Relaxed surfaces of Pr3Rh7Pd2 (R-3m)

Miller indices refer to the conventional cell with roughly a = 5.3 Å, c = 26.4 Å. A slab's termination, or an adsorbate's site, needn't be the most stable one. Unless it was free, the lattice is the bulk crystal's, which may come from another functional.

A (0001) slab (8 Pd, 12 Pr and 28 Rh atoms), relaxed in r2SCAN:
48
Lattice="5.3243 0 0 0 9.222 0 0 0 33.2369" pbc="T T F"
Rh 0 9.201 7.943
Pr 2.662 1.502 8.449
Pr 0 6.154 8.544
Rh 0 1.56 9.979
Rh 1.34 3.851 10.019
Rh 3.984 3.851 10.019
Rh 2.662 6.142 10.046
Rh 1.351 8.437 10.009
Rh 3.973 8.437 10.009
Pd 0 0.007 12.206
Pr 2.662 1.531 12.185
Pd 0 3.079 12.171
Pd 2.662 4.606 12.215
Pr 0 6.152 12.232
Pd 2.662 7.675 12.193
Rh 0 1.536 14.393
Rh 1.329 3.841 14.401
Rh 3.995 3.841 14.401
Rh 2.662 6.143 14.416
Rh 1.326 8.456 14.404
Rh 3.998 8.456 14.404
Pr 2.662 1.537 15.882
Pr 0 6.148 15.896
Rh 0 3.069 16.619
Rh 2.662 7.69 16.617
Pr 2.662 4.611 17.341
Pr 0 0 17.355
Rh 2.662 0.001 18.843
Rh 1.336 2.303 18.833
Rh 3.988 2.303 18.833
Rh 0 4.616 18.82
Rh 1.333 6.918 18.836
Rh 3.991 6.918 18.836
Pd 2.662 1.53 21.031
Pd 0 3.085 21.043
Pr 2.662 4.607 21.005
Pd 0 6.153 21.022
Pr 0 0.006 21.052
Pd 2.662 7.68 21.066
Rh 1.311 2.322 23.228
Rh 4.013 2.322 23.228
Rh 0 4.617 23.19
Rh 1.322 6.908 23.218
Rh 4.002 6.908 23.218
Rh 2.662 9.199 23.258
Pr 2.662 4.605 24.693
Pr 0 0.035 24.788
Rh 2.662 1.558 25.294

A (0001) slab (4 Pd, 6 Pr and 14 Rh atoms), relaxed in r2SCAN with the first 12 atoms held:
24
Lattice="5.3243 0 0 -2.6622 4.611 0 0 0 32.5107" pbc="T T F"
Pd 0 0 12.206
Pr 2.662 1.537 12.199
Pd 0 3.074 12.192
Rh 0 1.531 14.407
Rh -1.336 3.845 14.407
Rh 1.336 3.845 14.407
Pr 2.662 1.537 15.892
Rh 0 3.074 16.618
Pr 0 0 17.345
Rh 2.662 0.006 18.83
Rh 1.336 2.303 18.83
Rh 3.988 2.303 18.83
Rh 0 0 7.954
Pr 2.662 1.537 8.398
Rh 0 1.558 10.007
Rh -1.313 3.832 10.007
Rh 1.313 3.832 10.007
Pr 0 0 20.953
Pd 2.662 1.537 21.03
Pd 0 3.074 21.049
Rh 2.662 0.003 23.207
Rh 1.334 2.304 23.207
Rh 3.991 2.304 23.207
Pr 0 0 24.612

A (10-11) slab (12 Pd, 18 Pr and 42 Rh atoms), relaxed in r2SCAN:
72
Lattice="9.3578 0 0 3.0294 10.2087 0 0 0 29.1885" pbc="T T F"
Rh 7.949 2.99 8.237
Rh 9.591 8.47 8.234
Pr 5.642 1.088 8.348
Pr 3.051 10.207 8.27
Pr 7.333 6.164 8.435
Pd 1.067 2.563 9.275
Pd 2.55 7.489 9.309
Rh 3.618 3.047 9.75
Rh 4.448 5.675 9.738
Rh 5.124 8.167 9.743
Rh 2.82 0.583 9.752
Rh 6.177 3.668 10.014
Rh 7.683 8.875 9.996
Rh 8.705 4.373 10.374
Rh 9.452 6.914 10.37
Rh 8.009 1.779 10.481
Rh 10.264 9.465 10.48
Pd 1.956 4.988 10.609
Pd 3.53 10.035 10.984
Pr 5.013 1.294 11.702
Pr 6.518 6.392 11.727
Rh 4.315 4.29 11.929
Rh 5.899 9.342 11.953
Pr 1.527 2.386 12.276
Pr 3.02 7.36 12.297
Rh 9.571 5.492 12.631
Rh 8.006 0.401 12.742
Pr 7.39 3.378 12.954
Pr 8.91 8.446 12.952
Pd 2.529 4.788 13.873
Pd 4.047 9.917 13.865
Rh 3.611 0.309 14.179
Rh 4.367 2.875 14.172
Rh 5.111 5.424 14.215
Rh 5.88 7.979 14.221
Rh 6.194 0.939 14.594
Rh 7.708 6.043 14.594
Rh 8.776 1.569 15.01
Rh 9.537 4.108 14.967
Rh 10.305 6.663 14.973
Rh 11.049 9.211 15.016
Pd 2.012 2.17 15.323
Pd 3.53 7.299 15.315
Pr 6.507 3.641 16.236
Pr 8.027 8.709 16.235
Rh 4.381 1.477 16.446
Rh 5.846 6.595 16.557
Pr 3.039 4.726 16.892
Pr 4.531 9.701 16.913
Rh 9.517 2.745 17.235
Rh 11.102 7.797 17.26
Pr 7.374 0.584 17.486
Pr 8.899 5.695 17.461
Pd 2.529 2.052 18.204
Pd 4.103 7.099 18.579
Rh 4.378 0.099 18.707
Rh 5.152 2.622 18.709
Rh 5.965 5.173 18.818
Rh 6.711 7.714 18.815
Rh 7.734 3.212 19.193
Rh 9.24 8.419 19.174
Rh 9.567 1.295 19.437
Rh 10.293 3.92 19.446
Rh 11.799 9.04 19.439
Rh 10.968 6.412 19.451
Pd 3.509 4.597 19.879
Pd 4.992 9.524 19.913
Pr 6.746 0.79 20.841
Pr 8.084 5.923 20.753
Pr 3.008 1.88 20.918
Rh 5.826 3.616 20.955
Rh 7.467 9.096 20.951

A (01-12) slab (6 Pd, 9 Pr and 21 Rh atoms), relaxed in r2SCAN:
36
Lattice="5.3243 0 0 0 9.3578 0 0 0 27.1803" pbc="T T F"
Pr 2.662 4.23 7.873
Pd 0 8.294 7.933
Rh 1.382 1.296 7.952
Rh 3.942 1.296 7.952
Rh 0 5.761 8.504
Rh 0 3.158 9.183
Pr 2.662 7.94 9.316
Rh 0 0.59 10.06
Pr 2.662 1.995 10.502
Rh 1.363 4.987 10.557
Rh 3.961 4.987 10.557
Pd 0 7.325 10.722
Pd 2.662 6.821 12.119
Rh 1.334 9.159 12.17
Rh 3.99 9.159 12.17
Pr 0 2.872 12.362
Rh 2.662 4.265 12.79
Rh 2.662 1.649 13.59
Pr 0 6.328 13.59
Rh 2.662 8.392 14.39
Pr 0 0.427 14.818
Rh 1.334 3.498 15.01
Rh 3.99 3.498 15.01
Pd 2.662 5.836 15.061
Pd 0 5.331 16.458
Rh 1.363 7.669 16.624
Rh 3.961 7.669 16.624
Pr 2.662 1.304 16.678
Rh 0 2.709 17.12
Pr 2.662 4.717 17.865
Rh 0 0.141 17.997
Rh 0 6.895 18.677
Rh 1.382 2.003 19.229
Rh 3.942 2.003 19.229
Pd 0 4.362 19.248
Pr 2.662 8.427 19.307

A (10-14) slab (6 Pd, 9 Pr and 21 Rh atoms), relaxed in r2SCAN:
36
Lattice="5.3243 0 0 0 10.7664 0 0 0 26.4835" pbc="T T F"
Pr 0 7.767 7.928
Pd 0 1.971 8.291
Rh 0 4.673 8.306
Rh 1.347 10.426 8.937
Rh 3.978 10.426 8.937
Pr 2.662 2.972 9.437
Rh 2.662 8.226 9.453
Rh 1.349 5.99 10.039
Rh 3.976 5.99 10.039
Rh 0 1.027 10.732
Pd 0 3.754 10.755
Pr 0 8.55 11.175
Pr 2.662 10.623 11.578
Rh 2.662 7.34 11.944
Pd 2.662 4.627 12.011
Rh 1.352 2.378 12.597
Rh 3.973 2.378 12.597
Rh 0 0.117 13.242
Pr 0 5.5 13.242
Rh 1.352 8.623 13.886
Rh 3.973 8.623 13.886
Rh 2.662 3.661 14.54
Pd 2.662 6.374 14.473
Pr 2.662 0.378 14.906
Pr 0 2.451 15.309
Pd 0 7.247 15.729
Rh 0 9.974 15.751
Rh 1.349 5.011 16.444
Rh 3.976 5.011 16.444
Rh 2.662 2.775 17.031
Pr 2.662 8.028 17.047
Rh 1.347 0.574 17.547
Rh 3.978 0.574 17.547
Rh 0 6.328 18.177
Pd 0 9.03 18.193
Pr 0 3.234 18.556

A (01-15) slab (12 Pd, 18 Pr and 42 Rh atoms), relaxed in r2SCAN:
72
Lattice="10.6487 0 0 2.6622 11.7123 0 0 0 25.9988" pbc="T T F"
Rh 6.585 8.491 8.24
Pr 2.657 11.387 8.193
Rh 9.383 8.478 8.257
Rh 4.002 8.61 8.32
Rh 11.969 8.598 8.335
Pr 5.384 6.002 8.612
Pr 10.586 6.013 8.617
Pd 5.457 10.791 8.941
Pd 10.513 10.797 8.937
Rh 2.525 1.745 9.357
Rh 8.111 1.769 9.369
Rh 2.698 4.295 9.582
Rh 7.962 4.321 9.569
Rh 2.691 6.979 9.818
Rh 7.957 7.054 9.867
Pr 5.32 2.625 10.021
Pd 7.983 9.862 9.992
Pr 10.651 2.803 10.266
Pd 2.659 9.6 10.356
Rh 1.335 0.108 11.008
Rh 9.314 0.119 11
Rh 3.96 0.219 11.031
Rh 6.682 0.222 11.026
Pr 5.396 8.675 11.205
Pr 10.57 8.683 11.208
Rh 1.299 5.531 11.441
Rh 4.043 5.48 11.46
Rh 6.609 5.495 11.465
Rh 9.345 5.543 11.453
Pr 2.699 2.89 12.302
Pr 7.95 2.91 12.296
Pd 2.663 7.654 12.494
Pd 7.983 7.661 12.504
Rh 7.989 10.348 12.693
Rh 2.658 10.355 12.856
Rh 5.324 1.318 12.999
Rh 10.649 1.318 12.999
Rh 10.653 3.993 13.143
Rh 5.322 4 13.306
Pd 5.328 6.687 13.495
Pd 10.648 6.694 13.505
Pr 5.361 11.438 13.702
Pr 10.612 11.458 13.697
Rh 3.966 8.805 14.545
Rh 6.701 8.853 14.534
Rh 9.268 8.868 14.538
Rh 12.012 8.817 14.558
Pr 2.741 5.665 14.791
Pr 7.915 5.673 14.794
Rh 3.967 2.413 14.973
Rh 6.688 2.417 14.968
Rh 1.335 2.516 14.999
Rh 9.314 2.528 14.991
Pd 10.652 4.748 15.643
Pr 2.66 11.545 15.732
Pr 5.329 0.01 15.978
Pd 5.328 4.486 16.007
Rh 5.353 7.294 16.132
Rh 10.619 7.369 16.181
Rh 5.349 10.027 16.43
Rh 10.613 10.053 16.416
Rh 2.538 0.867 16.629
Rh 8.124 0.891 16.642
Pd 2.798 3.551 17.062
Pd 7.854 3.557 17.058
Pr 2.725 8.335 17.382
Pr 7.927 8.346 17.387
Rh 9.309 5.738 17.679
Rh 1.342 5.75 17.664
Rh 3.928 5.87 17.741
Pr 10.654 2.961 17.806
Rh 6.725 5.857 17.759

A (11-26) slab (10 Pd, 15 Pr and 35 Rh atoms), relaxed in r2SCAN:
60
Lattice="9.222 0 0 3.074 10.3183 0 0 0 26.9638" pbc="T T F"
Rh 3.03 8.072 8.08
Pr 7.443 9.338 8.448
Rh 0.79 2.216 9.012
Rh 5.426 2.189 8.967
Pd 9.165 4.748 8.974
Pd 6.179 4.75 9
Rh 10.024 7.428 8.98
Rh 4.573 9.94 9.045
Pr 7.725 0.397 9.106
Pr 3.054 4.917 9.091
Rh 5.297 7.419 9.068
Rh 7.665 6.757 9.929
Rh 3.093 1.552 9.964
Pr 3.005 8.062 10.934
Rh 9.199 8.667 11.127
Rh 0.77 0.882 11.224
Rh 5.367 0.855 11.155
Pd 4.593 3.438 11.179
Pr 7.68 3.432 11.231
Pd 1.541 3.47 11.229
Rh 5.366 6.031 11.217
Rh 9.972 6.035 11.19
Pr 6.13 9.229 11.591
Rh 7.694 0.193 12.256
Rh 3.059 5.356 12.335
Pr 7.707 6.599 13.049
Rh 8.454 9.777 13.447
Pr 3.074 2.076 13.482
Pd 6.147 2.056 13.484
Pd 9.223 2.096 13.48
Rh 5.392 4.616 13.476
Rh 9.99 4.693 13.517
Rh 4.611 7.235 13.482
Rh 3.83 9.855 13.488
Pr 10.737 7.871 13.915
Rh 6.163 9.114 14.628
Rh 7.676 3.959 14.708
Pr 3.092 5.242 15.373
Pd 4.607 0.682 15.735
Pr 7.69 0.72 15.733
Rh 5.378 3.27 15.74
Rh 3.856 8.439 15.747
Pd 1.555 0.714 15.785
Rh 10.003 3.297 15.809
Rh 9.245 5.804 15.837
Rh 8.472 8.435 15.774
Pr 6.217 6.408 16.029
Rh 3.055 2.601 17
Rh 10.779 7.714 17.034
Pr 7.645 3.755 17.858
Rh 4.649 4.53 17.919
Rh 3.925 7.051 17.896
Pr 6.168 9.554 17.873
Rh 5.358 1.936 17.952
Rh 0.722 1.963 17.997
Rh 8.42 7.042 17.984
Pd 3.043 9.72 17.964
Pd 9.279 9.722 17.99
Pr 1.779 5.132 18.516
Rh 6.192 6.398 18.884

A (01-18) slab (8 Pd, 12 Pr and 28 Rh atoms), relaxed in r2SCAN with the first 19 atoms held:
48
Lattice="5.3243 0 0 0 15.143 0 0 0 26.3175" pbc="T T F"
Pr 2.662 4.077 11.367
Rh 2.662 11.649 11.367
Pr 0 9.977 11.674
Rh 1.336 7.24 11.812
Rh 3.988 7.24 11.812
Pd 0 2.833 12.27
Rh 2.662 14.192 12.262
Pd 2.662 1.577 13.155
Rh 0 5.361 13.163
Rh 1.326 12.313 13.613
Rh 3.998 12.313 13.613
Pr 2.662 9.577 13.751
Pr 0 0.333 14.058
Rh 0 7.905 14.058
Pr 2.662 6.233 14.365
Rh 1.326 3.496 14.503
Rh 3.998 3.496 14.503
Rh 0 10.448 14.953
Pd 2.662 14.232 14.961
Rh 0 12.932 7.969
Pr 2.662 2.051 8.215
Rh 1.348 4.598 8.372
Rh 3.977 4.598 8.372
Rh 0 0.197 8.777
Pr 0 7.845 8.943
Pr 2.662 13.637 8.91
Rh 1.309 11 9.225
Rh 4.015 11 9.225
Rh 0 2.762 9.577
Pd 2.662 6.539 9.57
Rh 2.662 9.082 10.377
Pd 0 5.331 10.5
Rh 1.365 0.927 10.875
Rh 3.959 0.927 10.875
Pr 0 13.317 11.05
Rh 2.662 1.661 15.835
Pd 0 12.964 15.913
Rh 1.351 8.569 16.214
Rh 3.973 8.569 16.214
Pr 0 5.962 16.544
Rh 2.662 4.243 16.636
Pr 2.662 11.749 16.688
Rh 1.306 14.987 17.055
Rh 4.018 14.987 17.055
Pr 0 2.397 17.179
Rh 2.662 6.668 17.475
Pd 0 10.436 17.62
Pd 2.662 9.304 18.36

A (02-21) slab (10 Pd, 15 Pr and 35 Rh atoms), relaxed in r2SCAN with the first 23 atoms held:
60
Lattice="5.3243 0 0 -2.6622 17.7436 0 0 0 27.684" pbc="T T F"
Pd 2.662 17.218 11.929
Pr 0 4.594 12.374
Rh 2.662 6.074 12.497
Rh -1.326 14.945 12.505
Rh 1.326 14.945 12.505
Pr 0 8.273 12.694
Rh 1.326 1.6 12.882
Rh 3.998 1.6 12.882
Rh 2.662 10.472 12.89
Pr 0 11.952 13.013
Pd 0 17.071 13.459
Rh 2.662 3.737 13.842
Pd 2.662 8.147 14.225
Pr 2.662 13.266 14.671
Rh 1.326 5.873 14.802
Rh 3.998 5.873 14.802
Rh 0 14.746 14.794
Pr 2.662 16.945 14.99
Rh 2.662 1.4 15.187
Rh -1.336 10.273 15.179
Rh 1.336 10.273 15.179
Pr 0 2.88 15.31
Pd 0 7.999 15.755
Pr 2.662 4.798 7.711
Rh 0 6.472 7.938
Rh 1.38 2.022 8.446
Rh 3.945 2.022 8.446
Pr 2.662 8.593 8.487
Pd 2.662 17.461 9.011
Rh 0 4.153 9.218
Pd 0 8.593 9.641
Pr 0 13.531 9.988
Rh 1.349 6.232 10.153
Rh 3.975 6.232 10.153
Rh 2.662 15.147 10.26
Pr 0 17.462 10.455
Rh 0 1.861 10.642
Rh -1.302 10.698 10.633
Rh 1.302 10.698 10.633
Pr 2.662 3.318 10.764
Pd 2.662 8.387 11.244
Rh 2.662 12.811 11.453
Rh 0 12.382 16.226
Pd 0 16.828 16.666
Pr 2.662 4.177 16.934
Rh -1.368 14.516 17
Rh 1.368 14.516 17
Rh 0 5.669 17.053
Pr 2.662 7.76 17.239
Rh 0 10.061 17.422
Rh 1.351 1.289 17.478
Rh 3.973 1.289 17.478
Pr 2.662 11.684 17.695
Pd 2.662 16.678 17.879
Rh 0 3.365 18.451
Pd 0 7.764 18.707
Rh 1.384 5.445 19.248
Rh 3.941 5.445 19.248
Rh 0 1.043 19.644
Pr 2.662 2.462 19.902
